Relaxed structures from a DFT study of Cl on O's site in amorphous InGaZnO4

They can include metastable forms and reference structures, such as a clean host or a free molecule. Learned potentials proposed many of the starting structures, and made any amorphous part.

A periodic cell (ClGa24In24O95Zn24, charge +1), relaxed in r2SCAN:
168
Lattice="12.747 0 0 0 12.747 0 0 0 12.747" pbc="T T T"
O 2.669 9.609 0.02
O 6.914 2.812 0.082
O 3.758 6.984 0.143
In 8.864 1.743 0.151
O 9.958 3.485 0.22
In 6.979 10.09 0.208
O 10.311 6.986 0.316
O 8.149 12.303 0.295
O 6.743 5.656 0.363
Zn 5.152 1.986 0.475
O 11.188 0.185 0.611
O 5.947 8.286 0.622
Ga 9.92 11.526 0.582
O 9.032 9.665 0.682
In 3.322 11.613 0.681
In 0.192 3.226 0.775
O 1.533 12.711 1.035
O 0.993 6.715 1.155
Zn 3.898 8.684 1.325
O 3.995 0.806 1.507
O 12.586 10.435 1.629
Zn 3.38 4.056 1.733
Zn 6.961 7.06 1.716
Zn 6.758 4.183 1.795
Zn 10.121 4.006 2.046
Zn 12.476 12.343 2.016
O 5.081 3.253 2.097
Ga 10.293 6.974 2.143
O 8.318 1.703 2.201
O 1.786 2.976 2.201
Ga 2.201 1.156 2.318
O 11.609 2.742 2.33
O 7.011 10.367 2.391
O 3.847 10.459 2.468
O 9.66 11.497 2.525
In 7.739 12.496 2.474
O 11.253 5.519 2.633
O 8.518 7.303 2.755
O 8.341 4.412 2.907
O 10.908 8.515 2.927
In 8.943 9.433 2.877
O 3.456 7.783 2.99
In 1.52 6.865 3.134
Zn 5.052 1.597 3.22
Ga 12.353 9.586 3.242
O 6.179 6.035 3.251
O 0.539 0.801 3.361
O 3.026 5.178 3.379
Ga 5.449 10.638 3.358
O 5.883 12.454 3.598
Ga 4.457 6.411 3.712
O 3.191 1.514 3.959
Ga 11.893 2.179 4.048
O 1.109 8.795 3.989
In 8.389 2.58 4.135
Ga 7.971 5.869 4.199
Zn 2.939 9.643 4.164
O 11.913 10.92 4.435
In 2.3 3.466 4.506
O 8.317 0.329 4.591
In 9.99 11.813 4.625
In 11.416 5.26 4.701
O 6.372 2.053 4.783
O 10.281 3.325 4.773
O 5.083 9.54 4.763
O 0.553 6.235 4.887
O 8.942 9.862 4.898
Zn 0.38 12.386 4.876
O 0.277 3.402 5.011
O 9.648 6.339 4.983
O 2.285 11.495 5.028
O 11.239 0.793 5.085
Ga 6.58 0.231 5.377
Ga 3.192 0.314 5.369
O 7.597 4.478 5.528
O 4.435 6.901 5.47
O 3.939 3.643 5.799
Zn 5.845 3.595 5.829
O 7.324 7.17 5.84
Ga 5.733 8.201 5.866
O 4.808 12.64 6.04
In 9.431 8.133 6.065
O 11.505 8.71 6.131
In 0.59 7.822 6.231
O 2.279 1.349 6.587
Zn 9.646 3.821 6.648
Zn 3.755 5.528 6.59
Zn 11.704 10.512 6.588
O 2.207 9.07 6.674
O 10.109 11.678 6.77
O 0.134 12.122 6.848
O 11.442 4.898 6.866
Zn 1.755 10.889 6.854
Ga 0.209 3.802 6.998
O 1.929 4.506 7.054
Ga 7.315 5.651 7.116
O 7.063 12.205 7.053
In 10.953 0.821 7.253
O 5.62 4.908 7.404
O 9.352 2.078 7.543
O 12.594 2.091 7.596
O 5.521 8.792 7.58
Ga 8.518 11.261 7.602
In 3.22 2.858 7.805
O 8.378 9.422 7.764
Ga 1.161 0.64 7.932
O 10.099 7.168 7.985
O 8.645 4.715 8.086
In 5.179 12.322 8.052
O 3.43 6.772 8.22
O 0.35 7.101 8.327
In 3.584 8.888 8.259
O 4.788 1.635 8.388
Ga 11.567 5.952 8.511
O 2.177 11.873 8.484
O 7.027 6.768 8.781
Zn 9.928 8.923 8.872
O 0.118 4.439 8.98
In 1.826 5.627 9.049
Cl 11.864 10.021 9.033
In 5.104 5.915 9.205
O 4.619 10.674 9.191
O 1.817 1.802 9.314
In 6.819 8.863 9.314
O 8.995 11.685 9.306
O 11.686 0.488 9.394
In 8.829 2.789 9.425
O 3.47 4.299 9.389
In 8.905 6.288 9.619
O 2.228 9.309 9.848
In 12.559 2.497 9.887
Ga 5.527 1.871 10.047
O 6.867 3.066 10.069
Zn 0.52 8.193 10.055
O 6.051 0.098 10.152
O 10.684 3.212 10.208
Ga 2.028 11.156 10.186
O 10.916 6.044 10.284
Ga 10.391 12.363 10.316
O 8.843 8.312 10.404
O 5.1 7.808 10.55
O 6.826 10.354 10.828
Zn 7.801 12.195 10.793
O 9.101 1.01 10.91
O 1.843 6.751 10.89
Ga 5.08 11.382 10.883
O 8.634 4.79 11.025
Zn 2.514 1.28 11.081
O 5.376 5.138 11.131
O 3.27 12.17 11.183
Zn 3.72 4.01 11.263
Zn 3.254 8.375 11.303
O 0.625 11.291 11.33
O 4.287 2.146 11.427
Ga 10.554 4.529 11.508
O 10.392 10.992 11.59
Ga 7.001 4.263 11.656
O 0.688 1.934 11.83
O 12.329 8.437 11.754
In 10.219 8.787 11.915
Zn 0.053 0.105 12.221
Ga 5.471 6.797 12.185
O 12.309 4.734 12.275
Ga 2.145 6.128 12.611
O 2.579 4.356 12.738
Zn 12.188 6.641 12.651
Zn 0.654 9.845 12.715
O 5.26 11.261 12.712

A periodic cell (ClGa24In24O95Zn24, charge +1), relaxed in HSE06:
168
Lattice="12.747 0 0 0 12.747 0 0 0 12.747" pbc="T T T"
O 2.683 9.615 0.024
In 8.813 1.755 0.14
O 6.896 2.825 0.071
O 3.757 6.996 0.118
O 9.919 3.475 0.219
In 6.968 10.085 0.201
O 10.315 7.018 0.334
O 8.148 12.321 0.302
O 6.722 5.655 0.361
Zn 5.128 1.993 0.471
O 11.216 0.148 0.623
O 5.952 8.284 0.619
Ga 9.91 11.542 0.573
O 9.019 9.683 0.67
In 3.337 11.608 0.68
In 0.186 3.204 0.769
O 1.556 12.701 1.04
O 1.004 6.696 1.168
Zn 3.903 8.678 1.325
O 4.003 0.793 1.521
Zn 3.363 4.056 1.749
Zn 6.952 7.048 1.721
O 12.631 10.411 1.651
Zn 6.751 4.175 1.785
Zn 10.122 4.007 2.038
Zn 12.501 12.316 2.018
O 5.071 3.248 2.091
O 8.287 1.7 2.192
O 1.778 2.961 2.172
Ga 10.279 6.987 2.156
Ga 2.207 1.154 2.319
O 11.615 2.746 2.325
O 7.012 10.372 2.382
O 3.868 10.456 2.47
O 9.65 11.496 2.524
In 7.745 12.492 2.475
O 11.222 5.528 2.647
O 8.508 7.32 2.755
O 8.325 4.408 2.913
O 10.898 8.528 2.927
In 8.94 9.443 2.869
O 3.45 7.762 2.982
In 1.519 6.864 3.144
Zn 5.052 1.599 3.226
O 6.172 6.044 3.267
Ga 12.351 9.578 3.254
O 0.549 0.795 3.36
O 3.017 5.169 3.409
Ga 5.464 10.633 3.367
O 5.9 12.448 3.604
Ga 4.451 6.41 3.728
O 3.188 1.527 3.968
Ga 11.909 2.178 4.037
O 1.113 8.791 3.99
In 8.395 2.575 4.114
Zn 2.93 9.663 4.135
Ga 7.963 5.864 4.204
O 11.908 10.922 4.432
In 2.314 3.463 4.539
O 8.328 0.334 4.579
In 9.993 11.817 4.616
In 11.398 5.263 4.702
O 6.392 2.059 4.782
O 10.274 3.326 4.761
O 5.098 9.534 4.764
O 0.52 6.258 4.88
O 8.959 9.86 4.887
Zn 0.379 12.384 4.877
O 0.294 3.393 5.005
O 9.639 6.348 4.977
O 2.298 11.505 5.039
O 11.24 0.799 5.073
Ga 6.592 0.239 5.369
Ga 3.2 0.324 5.377
O 7.603 4.489 5.544
O 4.436 6.902 5.479
O 3.949 3.636 5.827
Zn 5.859 3.59 5.851
O 7.325 7.178 5.856
Ga 5.733 8.201 5.878
O 4.819 12.667 6.042
In 9.435 8.136 6.052
O 11.503 8.714 6.146
In 0.576 7.82 6.244
O 2.287 1.345 6.6
Zn 9.63 3.824 6.642
Zn 3.771 5.526 6.611
Zn 11.685 10.523 6.587
O 2.175 9.066 6.714
O 10.1 11.697 6.757
O 0.131 12.124 6.842
O 11.443 4.886 6.857
Zn 1.758 10.896 6.859
Ga 0.209 3.795 6.993
O 1.928 4.494 7.05
O 7.067 12.204 7.038
Ga 7.324 5.663 7.125
In 10.954 0.828 7.236
O 5.631 4.928 7.418
O 9.367 2.083 7.549
O 12.592 2.085 7.587
O 5.514 8.779 7.598
Ga 8.522 11.265 7.596
In 3.213 2.853 7.819
O 8.384 9.43 7.765
Ga 1.153 0.639 7.929
O 10.098 7.154 7.974
In 5.201 12.342 8.043
O 8.645 4.716 8.096
O 3.427 6.773 8.237
O 0.345 7.082 8.324
In 3.58 8.886 8.259
O 4.789 1.641 8.397
Ga 11.565 5.936 8.504
O 2.14 11.873 8.498
O 7.042 6.774 8.795
Zn 9.939 8.905 8.858
O 0.121 4.426 8.972
In 1.821 5.619 9.046
Cl 11.867 10.021 9.033
In 5.11 5.939 9.202
O 4.603 10.708 9.164
O 1.806 1.806 9.308
In 6.838 8.855 9.309
O 8.987 11.709 9.291
O 11.671 0.495 9.384
In 8.842 2.784 9.42
O 3.464 4.306 9.379
In 8.917 6.287 9.62
In 12.552 2.489 9.876
O 2.243 9.304 9.852
Ga 5.54 1.871 10.047
O 6.052 0.098 10.149
O 6.894 3.048 10.076
Zn 0.523 8.184 10.058
O 10.683 3.196 10.219
Ga 2.029 11.148 10.19
O 10.914 6.014 10.27
Ga 10.379 12.373 10.308
O 8.87 8.307 10.402
O 5.113 7.808 10.548
O 6.819 10.341 10.817
Zn 7.798 12.187 10.787
O 9.094 1.01 10.918
O 1.827 6.734 10.89
Ga 5.076 11.382 10.862
O 8.634 4.809 11.033
Zn 2.519 1.277 11.063
O 5.394 5.147 11.107
Zn 3.738 4.021 11.25
O 3.268 12.166 11.182
Zn 3.258 8.372 11.304
O 0.631 11.281 11.332
O 4.291 2.152 11.413
Ga 10.546 4.512 11.511
Ga 7.005 4.27 11.646
O 10.37 11.004 11.58
O 0.68 1.932 11.82
O 12.319 8.435 11.755
In 10.219 8.799 11.921
Zn 0.069 0.097 12.228
Ga 5.474 6.802 12.178
O 12.279 4.723 12.31
Ga 2.149 6.129 12.611
O 2.614 4.374 12.734
Zn 12.181 6.639 12.673
Zn 0.662 9.838 12.717
O 5.259 11.252 12.688

A periodic cell (ClGa24In24O95Zn24, charge -1), relaxed in r2SCAN:
168
Lattice="12.747 0 0 0 12.747 0 0 0 12.747" pbc="T T T"
O 2.659 9.522 0.041
Zn 0.639 9.789 0.048
O 5.256 11.28 0.003
O 6.895 2.793 0.077
In 8.865 1.727 0.175
O 9.903 3.499 0.207
O 6.778 5.64 0.319
O 3.827 6.799 0.345
In 6.991 10.107 0.27
O 10.281 7.019 0.353
O 8.167 12.333 0.381
Zn 5.126 1.97 0.464
O 5.954 8.282 0.624
Ga 9.933 11.523 0.643
O 11.133 0.242 0.658
In 0.223 3.227 0.749
In 3.287 11.595 0.652
O 9.062 9.689 0.758
O 0.974 6.702 1.134
O 1.511 12.681 1.106
Zn 3.958 8.631 1.286
O 3.97 0.808 1.518
O 12.407 10.466 1.598
Zn 3.369 4.075 1.668
Zn 6.97 7.039 1.688
Zn 6.768 4.167 1.762
Zn 10.115 4.036 2.016
O 5.063 3.271 2.073
Zn 12.442 12.368 2.058
O 8.339 1.768 2.235
O 1.794 2.973 2.181
Ga 10.252 7.015 2.172
O 11.613 2.801 2.335
Ga 2.192 1.145 2.357
O 3.918 10.436 2.377
O 7.029 10.378 2.429
In 7.775 12.55 2.513
O 11.216 5.557 2.633
O 9.67 11.528 2.603
O 8.478 7.342 2.78
O 8.336 4.467 2.896
O 3.438 7.795 2.989
O 10.864 8.526 3.01
In 8.924 9.468 2.952
In 1.486 6.894 3.11
Zn 5.021 1.619 3.227
O 6.155 6.042 3.217
Ga 12.292 9.638 3.239
O 2.994 5.189 3.334
O 0.491 0.855 3.377
Ga 5.456 10.683 3.356
O 5.915 12.497 3.558
Ga 4.431 6.401 3.674
O 1.091 8.85 3.811
Zn 2.928 9.62 3.943
O 3.159 1.557 3.989
Ga 11.883 2.216 4.059
In 8.365 2.669 4.157
Ga 7.925 5.91 4.208
In 2.28 3.504 4.466
O 11.924 10.966 4.461
O 8.344 0.397 4.634
O 2.31 11.57 4.641
In 11.363 5.285 4.693
O 5.063 9.546 4.721
In 10.004 11.851 4.696
O 6.366 2.12 4.751
O 10.272 3.353 4.808
O 0.495 6.26 4.841
Zn 0.356 12.487 4.946
O 0.266 3.448 5.001
O 9.607 6.37 5.001
O 8.928 9.908 4.972
O 11.287 0.824 5.157
Ga 3.188 0.286 5.374
Ga 6.603 0.297 5.377
O 4.433 6.836 5.438
O 7.535 4.511 5.514
O 3.865 3.622 5.839
Zn 5.777 3.62 5.843
O 7.286 7.195 5.832
Ga 5.662 8.195 5.838
O 4.863 0.034 5.942
In 9.388 8.15 6.123
O 11.465 8.713 6.135
In 0.477 7.705 6.317
Zn 1.827 10.689 6.297
O 2.143 8.862 6.516
Zn 3.686 5.559 6.632
O 2.231 1.133 6.7
Zn 9.67 3.829 6.709
Zn 11.745 10.494 6.651
O 10.151 11.702 6.826
O 11.427 4.997 6.876
O 0.336 11.921 6.878
Ga 0.168 3.861 6.995
O 7.028 12.172 7.033
O 1.88 4.574 7.055
Ga 7.268 5.684 7.117
In 11.009 0.855 7.33
O 5.576 4.951 7.409
O 5.419 8.768 7.53
O 9.337 2.084 7.562
O 12.505 2.221 7.607
Ga 8.508 11.28 7.594
O 3.117 11.36 7.606
In 3.094 2.787 7.798
O 8.306 9.444 7.795
O 10.057 7.2 8.041
In 5.062 12.183 7.957
O 8.606 4.758 8.071
Ga 1.614 0.015 8.161
O 3.372 6.878 8.243
In 3.474 9.138 8.153
O 4.697 1.549 8.36
O 0.286 7.132 8.406
Ga 11.526 5.961 8.582
O 6.969 6.834 8.802
Zn 9.813 8.953 8.944
O 0.106 4.495 9.037
In 1.814 5.678 9.069
Cl 11.773 10.013 9.089
In 5.035 5.993 9.201
O 1.866 1.73 9.292
O 3.433 4.31 9.347
In 6.657 8.964 9.327
O 4.912 10.466 9.328
O 8.966 11.685 9.305
O 11.621 0.46 9.411
In 8.812 2.784 9.45
In 8.831 6.308 9.651
In 12.598 2.426 9.773
O 2.147 9.441 9.818
Ga 5.47 1.821 9.984
O 6.816 3.014 10.032
O 6.011 0.073 10.149
Zn 0.52 8.27 10.087
Ga 1.75 11.316 10.138
O 10.711 3.15 10.2
O 10.841 6.022 10.327
Ga 10.334 12.364 10.342
O 8.806 8.294 10.48
O 5.043 7.799 10.634
Zn 7.76 12.197 10.78
O 9.045 1.006 10.928
O 8.598 4.693 10.949
O 1.912 6.835 10.917
O 6.939 10.37 10.948
Ga 5.077 11.381 10.929
Zn 2.512 1.24 11.077
O 5.345 5.119 11.106
Zn 3.675 3.989 11.215
Zn 3.237 8.485 11.203
O 3.232 12.105 11.176
O 4.271 2.136 11.413
Ga 10.555 4.471 11.477
O 0.559 11.258 11.517
Ga 6.954 4.211 11.607
O 10.348 11.014 11.627
O 0.679 1.912 11.813
O 12.304 8.415 11.78
In 10.199 8.812 11.948
Ga 5.449 6.756 12.205
Zn 0 0.13 12.272
O 12.268 4.729 12.291
Ga 2.177 6.157 12.617
O 2.505 4.341 12.683
Zn 12.145 6.621 12.665

A periodic cell (ClGa24In24O95Zn24, charge -1), relaxed in HSE06:
168
Lattice="12.747 0 0 0 12.747 0 0 0 12.747" pbc="T T T"
Zn 0.647 9.797 0.042
O 5.246 11.245 0.001
O 6.873 2.828 0.078
O 3.772 6.99 0.129
O 2.653 9.583 0.055
In 8.801 1.752 0.166
O 9.94 3.456 0.193
O 6.723 5.649 0.326
In 6.989 10.097 0.27
O 10.295 7.044 0.376
O 8.167 12.35 0.386
Zn 5.083 1.998 0.475
O 5.969 8.279 0.628
Ga 9.927 11.546 0.638
O 11.173 0.206 0.675
In 0.086 3.148 0.74
In 3.295 11.609 0.669
O 9.063 9.709 0.754
O 0.993 6.674 1.14
O 1.52 12.673 1.116
Zn 3.956 8.663 1.28
O 3.96 0.807 1.556
O 12.436 10.431 1.616
Zn 3.287 4.02 1.721
Zn 6.957 7.029 1.706
Zn 6.718 4.182 1.777
Zn 10.077 4.032 2.008
O 1.702 2.945 2.066
O 5.028 3.268 2.081
Zn 12.462 12.327 2.069
O 8.299 1.756 2.22
Ga 10.247 7.014 2.19
O 11.536 2.759 2.349
Ga 2.158 1.173 2.361
O 3.936 10.426 2.389
O 7.035 10.376 2.427
In 7.775 12.538 2.515
O 11.182 5.538 2.64
O 9.659 11.526 2.604
O 8.472 7.346 2.782
O 8.308 4.455 2.902
O 3.443 7.726 2.94
In 8.933 9.469 2.939
O 10.862 8.522 3.02
In 1.485 6.868 3.11
O 6.149 6.022 3.236
Zn 4.996 1.633 3.253
Ga 12.302 9.617 3.25
O 0.478 0.845 3.383
O 2.971 5.141 3.406
Ga 5.47 10.674 3.366
O 5.924 12.486 3.567
Ga 4.423 6.365 3.694
O 1.111 8.827 3.803
Zn 2.939 9.597 3.918
O 3.111 1.635 4.006
Ga 11.88 2.193 4.056
In 8.378 2.643 4.127
Ga 7.932 5.9 4.22
O 11.921 10.959 4.449
O 8.351 0.383 4.621
O 2.327 11.597 4.627
O 6.398 2.128 4.747
In 2.282 3.554 4.666
In 11.354 5.256 4.689
O 5.066 9.525 4.716
In 10.006 11.834 4.692
O 10.246 3.337 4.809
O 0.461 6.274 4.826
O 0.235 3.441 4.982
O 9.615 6.375 4.988
O 8.943 9.892 4.957
Zn 0.347 12.474 4.95
O 11.273 0.81 5.159
Ga 3.18 0.319 5.36
Ga 6.607 0.304 5.364
O 4.432 6.828 5.441
O 7.58 4.524 5.555
O 7.296 7.206 5.837
Ga 5.66 8.184 5.847
O 4.858 0.103 5.934
O 3.948 3.594 5.927
Zn 5.85 3.611 5.896
In 9.412 8.151 6.102
O 11.474 8.727 6.143
In 0.473 7.711 6.302
Zn 1.865 10.689 6.266
O 2.128 8.858 6.53
O 2.246 1.121 6.724
Zn 9.612 3.84 6.692
Zn 3.75 5.539 6.674
Zn 11.735 10.508 6.679
O 10.134 11.711 6.821
O 1.874 4.487 6.938
O 11.405 4.98 6.864
O 0.363 11.891 6.865
Ga 0.136 3.841 7.008
O 7.01 12.164 7.011
Ga 7.307 5.726 7.146
In 10.963 0.871 7.318
O 5.625 4.995 7.44
O 5.396 8.729 7.546
O 9.306 2.093 7.568
O 12.483 2.194 7.593
O 3.152 11.324 7.579
Ga 8.495 11.297 7.6
In 3.111 2.755 7.835
O 8.296 9.469 7.81
In 5.051 12.196 7.929
O 10.051 7.204 8.018
O 8.618 4.774 8.107
O 3.364 6.859 8.238
In 3.47 9.153 8.152
Ga 1.605 12.734 8.162
O 4.71 1.522 8.411
O 0.287 7.109 8.371
Ga 11.519 5.958 8.545
O 7.017 6.875 8.808
Zn 9.811 8.947 8.932
O 0.129 4.473 8.979
In 1.812 5.667 9.047
Cl 11.777 10.007 9.097
In 5.066 6.069 9.184
O 1.853 1.735 9.293
O 3.426 4.318 9.307
In 6.657 8.994 9.318
O 4.954 10.519 9.306
O 8.949 11.736 9.296
O 11.596 0.462 9.382
In 8.821 2.79 9.454
In 8.854 6.323 9.672
In 12.59 2.402 9.752
O 2.184 9.422 9.833
Ga 5.502 1.815 10.02
O 6.841 3.017 10.051
Zn 0.528 8.25 10.083
Ga 1.778 11.303 10.145
O 6.042 0.093 10.241
O 10.718 3.156 10.174
O 10.86 5.996 10.291
Ga 10.325 12.38 10.336
O 8.868 8.292 10.498
O 5.09 7.843 10.589
Zn 7.777 12.184 10.816
O 9.057 1.023 10.946
O 1.84 6.795 10.883
Ga 5.082 11.395 10.932
O 8.612 4.727 10.986
O 6.953 10.352 10.96
Zn 2.514 1.252 11.067
O 5.384 5.17 11.054
Zn 3.731 4.023 11.173
Zn 3.234 8.454 11.249
O 3.241 12.119 11.185
O 4.272 2.159 11.412
Ga 10.566 4.461 11.461
O 0.56 11.249 11.491
Ga 6.958 4.239 11.604
O 10.329 11.034 11.62
O 0.641 1.903 11.793
O 12.304 8.414 11.782
In 10.221 8.829 11.968
Ga 5.468 6.803 12.168
Zn 0.024 0.107 12.28
O 12.26 4.716 12.305
Ga 2.165 6.149 12.588
O 2.644 4.4 12.676
Zn 12.146 6.618 12.685
